Relaxed crystal structures

CuCr5S8 (F-43m), relaxed in r2SCAN:
{"group": "F-43m", "cell": {"a": 9.95}, "sites": [["Cu", "4a", 0, 0, 0], ["Cr", "4c", 0.25, 0.25, 0.25], ["Cr", "16e", 0.6277, 0.6277, 0.6277], ["S", "16e", 0.3841, 0.3841, 0.3841], ["S", "16e", 0.8673, 0.8673, 0.8673]]}

Ta5W8Cu (P4/mmm), relaxed in r2SCAN:
{"group": "P4/mmm", "cell": {"a": 3.202, "c": 22.24}, "sites": [["Cu", "1a", 0, 0, 0], ["Ta", "2h", 0.5, 0.5, 0.0669], ["W", "2g", 0, 0, 0.1398], ["W", "2h", 0.5, 0.5, 0.2089], ["Ta", "2g", 0, 0, 0.2834], ["W", "2h", 0.5, 0.5, 0.357], ["W", "2g", 0, 0, 0.4261], ["Ta", "1d", 0.5, 0.5, 0.5]]}

Re5Os8Cu (P-6m2), relaxed in r2SCAN:
{"group": "P-6m2", "cell": {"a": 2.743, "c": 30.383}, "sites": [["Cu", "1a", 0, 0, 0], ["Re", "2h", "1/3", "2/3", 0.0719], ["Os", "2g", 0, 0, 0.1412], ["Os", "2h", "1/3", "2/3", 0.214], ["Re", "2g", 0, 0, 0.2853], ["Os", "2h", "1/3", "2/3", 0.3564], ["Os", "2g", 0, 0, 0.4288], ["Re", "1d", "1/3", "2/3", 0.5]]}

Re8CuAl5 (P4/mmm), relaxed in r2SCAN:
{"group": "P4/mmm", "cell": {"a": 2.976, "c": 22.198}, "sites": [["Cu", "1a", 0, 0, 0], ["Al", "2h", 0.5, 0.5, 0.0669], ["Re", "2g", 0, 0, 0.1407], ["Re", "2h", 0.5, 0.5, 0.2108], ["Al", "2g", 0, 0, 0.2836], ["Re", "2h", 0.5, 0.5, 0.3571], ["Re", "2g", 0, 0, 0.4269], ["Al", "1d", 0.5, 0.5, 0.5]]}

Re8CuSi5 (P4/mmm), relaxed in r2SCAN:
{"group": "P4/mmm", "cell": {"a": 2.947, "c": 21.366}, "sites": [["Cu", "1a", 0, 0, 0], ["Si", "2h", 0.5, 0.5, 0.0634], ["Re", "2g", 0, 0, 0.1276], ["Re", "2h", 0.5, 0.5, 0.2107], ["Si", "2g", 0, 0, 0.2797], ["Re", "2h", 0.5, 0.5, 0.3496], ["Re", "2g", 0, 0, 0.4302], ["Si", "1d", 0.5, 0.5, 0.5]]}

Ti5Re8Cu (P4/mmm), relaxed in r2SCAN:
{"group": "P4/mmm", "cell": {"a": 3.077, "c": 21.976}, "sites": [["Cu", "1a", 0, 0, 0], ["Ti", "2h", 0.5, 0.5, 0.0693], ["Re", "2g", 0, 0, 0.1452], ["Re", "2h", 0.5, 0.5, 0.2142], ["Ti", "2g", 0, 0, 0.2865], ["Re", "2h", 0.5, 0.5, 0.358], ["Re", "2g", 0, 0, 0.4281], ["Ti", "1d", 0.5, 0.5, 0.5]]}

W8CuAl5 (P4/mmm), relaxed in r2SCAN:
{"group": "P4/mmm", "cell": {"a": 3.242, "c": 20.322}, "sites": [["Cu", "1a", 0, 0, 0], ["Al", "2h", 0.5, 0.5, 0.0675], ["W", "2g", 0, 0, 0.1417], ["W", "2h", 0.5, 0.5, 0.2084], ["Al", "2g", 0, 0, 0.2831], ["W", "2h", 0.5, 0.5, 0.3583], ["W", "2g", 0, 0, 0.4236], ["Al", "1d", 0.5, 0.5, 0.5]]}

Re8CuBe5 (P4/mmm), relaxed in r2SCAN:
{"group": "P4/mmm", "cell": {"a": 2.974, "c": 19.566}, "sites": [["Cu", "1a", 0, 0, 0], ["Be", "2h", 0.5, 0.5, 0.0677], ["Re", "2g", 0, 0, 0.1361], ["Re", "2h", 0.5, 0.5, 0.212], ["Be", "2g", 0, 0, 0.2832], ["Re", "2h", 0.5, 0.5, 0.353], ["Re", "2g", 0, 0, 0.4295], ["Be", "1d", 0.5, 0.5, 0.5]]}

Re8CuAl5 (P4mm), relaxed in r2SCAN:
{"group": "P4mm", "cell": {"a": 3.011, "c": 21.719}, "sites": [["Cu", "1a", 0, 0, 0], ["Re", "1b", 0.5, 0.5, 0.0775], ["Re", "1a", 0, 0, 0.1436], ["Al", "1b", 0.5, 0.5, 0.2185], ["Re", "1a", 0, 0, 0.2912], ["Re", "1b", 0.5, 0.5, 0.3646], ["Al", "1a", 0, 0, 0.4316], ["Al", "1b", 0.5, 0.5, 0.5048], ["Re", "1a", 0, 0, 0.5718], ["Re", "1b", 0.5, 0.5, 0.645], ["Al", "1a", 0, 0, 0.7183], ["Re", "1b", 0.5, 0.5, 0.7925], ["Re", "1a", 0, 0, 0.8618], ["Al", "1b", 0.5, 0.5, 0.9391]]}

Re8CuAl5 (P4mm), relaxed in r2SCAN:
{"group": "P4mm", "cell": {"a": 3.014, "c": 43.115}, "sites": [["Cu", "1a", 0, 0, 0], ["Cu", "1b", 0.5, 0.5, 0.0287], ["Re", "1a", 0, 0, 0.065], ["Re", "1b", 0.5, 0.5, 0.0986], ["Al", "1a", 0, 0, 0.1363], ["Re", "1b", 0.5, 0.5, 0.1727], ["Re", "1a", 0, 0, 0.2097], ["Al", "1b", 0.5, 0.5, 0.2434], ["Al", "1a", 0, 0, 0.2802], ["Re", "1b", 0.5, 0.5, 0.3138], ["Re", "1a", 0, 0, 0.3507], ["Al", "1b", 0.5, 0.5, 0.3874], ["Re", "1a", 0, 0, 0.4248], ["Re", "1b", 0.5, 0.5, 0.4601], ["Al", "1a", 0, 0, 0.4972], ["Re", "1b", 0.5, 0.5, 0.5344], ["Re", "1a", 0, 0, 0.5697], ["Al", "1b", 0.5, 0.5, 0.6071], ["Re", "1a", 0, 0, 0.6438], ["Re", "1b", 0.5, 0.5, 0.6807], ["Al", "1a", 0, 0, 0.7143], ["Al", "1b", 0.5, 0.5, 0.7511], ["Re", "1a", 0, 0, 0.7848], ["Re", "1b", 0.5, 0.5, 0.8217], ["Al", "1a", 0, 0, 0.8585], ["Re", "1b", 0.5, 0.5, 0.8956], ["Re", "1a", 0, 0, 0.9314], ["Al", "1b", 0.5, 0.5, 0.9677]]}

Re8CuAl5 (P4/nmm), relaxed in r2SCAN:
{"group": "P4/nmm", "origin": 2, "cell": {"a": 2.996, "c": 43.577}, "sites": [["Cu", "2c", 0.25, 0.25, 0.0154], ["Al", "2c", 0.25, 0.25, 0.9534], ["Re", "2c", 0.25, 0.25, 0.0837], ["Re", "2c", 0.25, 0.25, 0.8808], ["Al", "2c", 0.25, 0.25, 0.156], ["Re", "2c", 0.25, 0.25, 0.8069], ["Re", "2c", 0.25, 0.25, 0.2284], ["Al", "2c", 0.25, 0.25, 0.7347], ["Re", "2c", 0.25, 0.25, 0.3022], ["Re", "2c", 0.25, 0.25, 0.6625], ["Al", "2c", 0.25, 0.25, 0.3747], ["Re", "2c", 0.25, 0.25, 0.5887], ["Re", "2c", 0.25, 0.25, 0.448], ["Al", "2c", 0.25, 0.25, 0.5184]]}

Re8CuAl5 (P4/mmm), relaxed in r2SCAN:
{"group": "P4/mmm", "cell": {"a": 2.983, "c": 44.055}, "sites": [["Al", "1a", 0, 0, 0], ["Cu", "2h", 0.5, 0.5, 0.033], ["Al", "2g", 0, 0, 0.0662], ["Re", "2h", 0.5, 0.5, 0.1018], ["Re", "2g", 0, 0, 0.1375], ["Al", "2h", 0.5, 0.5, 0.1741], ["Re", "2g", 0, 0, 0.2109], ["Re", "2h", 0.5, 0.5, 0.246], ["Al", "2g", 0, 0, 0.2828], ["Re", "2h", 0.5, 0.5, 0.3195], ["Re", "2g", 0, 0, 0.3546], ["Al", "2h", 0.5, 0.5, 0.3914], ["Re", "2g", 0, 0, 0.4281], ["Re", "2h", 0.5, 0.5, 0.4632], ["Al", "1b", 0, 0, 0.5]]}
